Relaxed structures: Fm-3m CoSi2(110) on F-43m TaRuSb(110)

4 cells of CoSi2(110) on 3 of TaRuSb(110), with [1-10] along [1-1-2]; the film is strained by +0.2% and +0.2% in the plane and −0.1% along its normal. The learned potential PET-MAD placed the film on the substrate, for up to three pairs of terminations. DFT then relaxed up to 6 Å on each side of the interface, with the rest of the substrate held and the rest of the film rigid, and the same atoms of each slab alone.

The interface (28 Co, 33 Ru, 33 Sb, 56 Si and 33 Ta atoms), relaxed in r2SCAN+rVV10:
183
Lattice="4.342 6.1405 0 -8.684 6.1405 0 0 0 50.4" pbc="T T F"
Sb 0.003 2.966 7.594
Sb -4.339 9.106 7.594
Sb 0.003 9.106 7.594
Ru -6.508 4.646 7.906
Ru -2.166 4.646 7.906
Ru 2.176 4.646 7.906
Ta -8.682 6.138 7.906
Ta -4.34 6.138 7.906
Ta 0.002 6.138 7.906
Ru 0 1.496 9.947
Ta -2.169 3.086 9.877
Ta 2.173 3.086 9.877
Ru -4.342 7.636 9.947
Ru 0 7.636 9.947
Ta -2.169 9.227 9.877
Sb -6.513 6.159 10.001
Sb -2.171 6.159 10.001
Sb 2.171 6.159 10.001
Sb 0 3.068 12.089
Ru -6.513 4.607 12.124
Ru -2.171 4.607 12.124
Ru 2.171 4.607 12.124
Ta -4.34 6.13 12.135
Ta 0.002 6.13 12.135
Sb -4.342 9.208 12.089
Sb 0 9.208 12.089
Ta -4.34 12.27 12.135
Ru 0 1.535 14.274
Ta -2.171 3.07 14.274
Ta 2.171 3.07 14.274
Sb -6.513 6.141 14.274
Sb -2.171 6.141 14.274
Sb 2.171 6.141 14.274
Ru -4.342 7.676 14.274
Ru 0 7.676 14.274
Ta -2.171 9.211 14.274
Ta 0 0 16.445
Sb -4.342 3.07 16.445
Sb 0 3.07 16.445
Ru -6.513 4.605 16.445
Ru -2.171 4.605 16.445
Ru 2.171 4.605 16.445
Ta -4.342 6.141 16.445
Ta 0 6.141 16.445
Sb -4.342 9.211 16.445
Ru 0 1.535 18.616
Ta -2.171 3.07 18.616
Ta 2.171 3.07 18.616
Sb -6.513 6.141 18.616
Sb -2.171 6.141 18.616
Sb 2.171 6.141 18.616
Ru -4.342 7.676 18.616
Ru 0 7.676 18.616
Ta -2.171 9.211 18.616
Ta 0 0 20.787
Sb -4.342 3.07 20.787
Sb 0 3.07 20.787
Ru -6.513 4.605 20.787
Ru -2.171 4.605 20.787
Ru 2.171 4.605 20.787
Ta -4.342 6.141 20.787
Ta 0 6.141 20.787
Sb -4.342 9.211 20.787
Ru 0 1.535 22.958
Ta -2.171 3.07 22.958
Ta 2.171 3.07 22.958
Sb -6.513 6.141 22.958
Sb -2.171 6.141 22.958
Sb 2.171 6.141 22.958
Ru -4.342 7.676 22.958
Ru 0 7.676 22.958
Ta -2.171 9.211 22.958
Sb -4.339 3.091 25.105
Sb 0.01 3.083 25.098
Ru -2.162 4.612 25.145
Ru 2.177 4.606 25.129
Ta -8.674 6.138 25.121
Ta -4.341 6.146 25.136
Ta -0.002 6.155 25.13
Sb -4.335 9.219 25.113
Ru -6.506 4.607 25.15
Ru 0.024 1.525 27.227
Ru 0.014 7.711 27.245
Ta -2.14 3.095 27.264
Ta 2.175 3.074 27.277
Sb -2.152 6.15 27.337
Sb 2.17 6.158 27.273
Ru -4.341 7.686 27.259
Ta -2.169 9.191 27.31
Sb -6.495 6.102 27.353
Sb -0.006 3.046 29.313
Sb -4.211 3.118 29.353
Sb -4.402 9.206 29.401
Ta -4.375 12.2 29.441
Ru 2.163 4.652 29.453
Ta -4.34 6.189 29.525
Ta 0.081 6.191 29.529
Ru -2.049 4.727 29.581
Ru -2.183 10.682 29.599
Co -0.996 2.674 31.565
Co -3.197 8.799 31.551
Si 1.249 3.605 31.676
Co -5.414 5.765 31.7
Co 1.103 5.857 31.708
Si -3.052 6.418 31.669
Si 3.277 6.502 31.738
Si 1.156 8.086 31.651
Si -0.973 4.956 31.784
Si -5.297 7.96 31.783
Si -1.144 9.642 31.797
Si -3.224 11.191 31.759
Si 0.049 1.93 33.494
Si -2.083 3.432 33.515
Si -2.121 8.045 33.51
Co -6.441 8.831 33.467
Co 0.069 8.866 33.47
Si -4.246 9.581 33.496
Si -4.279 5.031 33.557
Si 2.229 5.007 33.574
Co -2.098 5.745 33.558
Si -6.474 6.528 33.596
Si 0.057 6.562 33.579
Co -4.298 11.889 33.58
Co -1.007 2.693 35.383
Si 1.154 3.466 35.388
Si -1.003 4.983 35.418
Co -5.359 5.774 35.416
Co 1.151 5.777 35.414
Si -3.198 6.537 35.418
Si 3.303 6.557 35.427
Si -5.356 8.075 35.395
Si 1.158 8.084 35.395
Co -3.185 8.827 35.376
Si -1.015 9.609 35.391
Si -3.168 11.116 35.429
Si 0.074 1.93 37.274
Si -2.102 3.468 37.274
Si -4.268 5 37.274
Si 2.245 5.001 37.274
Co -2.1 5.77 37.274
Si -6.444 6.538 37.274
Si 0.069 6.538 37.274
Si -2.097 8.071 37.274
Co -6.441 8.84 37.274
Co 0.072 8.84 37.274
Si -4.273 9.609 37.274
Co -4.271 11.911 37.274
Si 1.151 3.467 39.121
Si -1.01 4.997 39.122
Si -3.191 6.538 39.121
Si 3.322 6.538 39.121
Si -5.353 8.068 39.122
Si 1.161 8.068 39.122
Si -1.02 9.608 39.121
Si -3.182 11.138 39.122
Co -1.018 2.696 39.153
Co -5.359 5.766 39.153
Co 1.154 5.766 39.153
Co -3.189 8.836 39.153
Si 0.066 1.935 41.018
Si -2.097 3.463 41.017
Si -4.277 5.005 41.018
Si 2.237 5.005 41.018
Co -2.103 5.769 40.996
Si -6.439 6.533 41.017
Si 0.074 6.534 41.017
Si -2.106 8.075 41.018
Co -6.445 8.839 40.996
Co 0.068 8.839 40.996
Si -4.268 9.604 41.017
Co -4.274 11.909 40.996
Si 1.107 3.501 42.79
Si -0.967 4.97 42.788
Si -3.235 6.572 42.79
Si 3.278 6.572 42.79
Si -5.309 8.04 42.788
Si 1.204 8.04 42.788
Si -1.064 9.642 42.79
Si -3.138 11.11 42.788
Co -1.016 2.7 42.855
Co -5.358 5.77 42.855
Co 1.155 5.77 42.855
Co -3.187 8.84 42.855

The strained slab of Fm-3m CoSi2(110) alone (28 Co and 56 Si atoms), relaxed in r2SCAN+rVV10:
84
Lattice="4.342 6.1405 0 -8.684 6.1405 0 0 0 25.6" pbc="T T F"
Co -1.025 2.72 7.163
Co -5.293 5.738 7.163
Co 1.146 5.79 7.163
Co -3.122 8.808 7.163
Si 1.103 3.518 7.28
Si -1.04 5.033 7.266
Si -3.107 6.495 7.266
Si 3.274 6.588 7.28
Si -5.25 8.01 7.28
Si 1.131 8.103 7.266
Si -0.936 9.565 7.266
Si -3.079 11.081 7.28
Si 0.085 1.935 9.034
Si 2.256 5.005 9.034
Si -6.403 6.523 9.034
Co -6.416 8.834 9.002
Si -4.232 9.593 9.034
Co -4.245 11.905 9.002
Si -2.07 3.458 9.068
Si -4.249 4.999 9.067
Si 0.101 6.529 9.067
Si -2.078 8.069 9.067
Co -2.074 5.764 9.151
Co 0.097 8.834 9.151
Co -0.967 2.679 10.922
Si 1.192 3.455 10.921
Co 1.204 5.75 10.922
Co -5.35 5.779 10.922
Si 3.363 6.526 10.921
Si -5.339 8.073 10.921
Co -3.179 8.849 10.922
Si -3.168 11.143 10.921
Si -0.946 4.966 10.963
Si -3.202 6.562 10.963
Si 1.226 8.037 10.963
Si -1.031 9.632 10.963
Si 0.1 1.925 12.799
Si -2.076 3.462 12.799
Si -4.242 4.995 12.799
Si 2.271 4.995 12.799
Co -2.073 5.764 12.799
Si -6.418 6.533 12.799
Si 0.095 6.533 12.799
Si -2.071 8.065 12.799
Co -6.415 8.835 12.799
Co 0.098 8.835 12.799
Si -4.247 9.603 12.799
Co -4.244 11.905 12.799
Si 1.177 3.462 14.647
Si -0.984 4.992 14.648
Si -3.165 6.532 14.647
Si 3.348 6.532 14.647
Si -5.326 8.062 14.648
Si 1.187 8.062 14.648
Si -0.994 9.602 14.647
Si -3.155 11.132 14.648
Co -0.991 2.69 14.679
Co -5.333 5.76 14.679
Co 1.18 5.76 14.679
Co -3.162 8.831 14.679
Si 0.092 1.929 16.543
Si -2.071 3.458 16.542
Si -4.25 4.999 16.543
Si 2.263 4.999 16.543
Co -2.077 5.763 16.521
Si -6.413 6.528 16.542
Si 0.1 6.528 16.542
Si -2.079 8.069 16.543
Co -6.419 8.833 16.521
Co 0.094 8.833 16.521
Si -4.242 9.598 16.542
Co -4.248 11.903 16.521
Si 1.133 3.496 18.315
Si -0.941 4.964 18.314
Si -3.209 6.566 18.315
Si 3.304 6.566 18.315
Si -5.283 8.034 18.314
Si 1.23 8.034 18.314
Si -1.038 9.636 18.315
Si -3.112 11.105 18.314
Co -0.99 2.694 18.381
Co -5.332 5.764 18.381
Co 1.181 5.764 18.381
Co -3.161 8.835 18.381
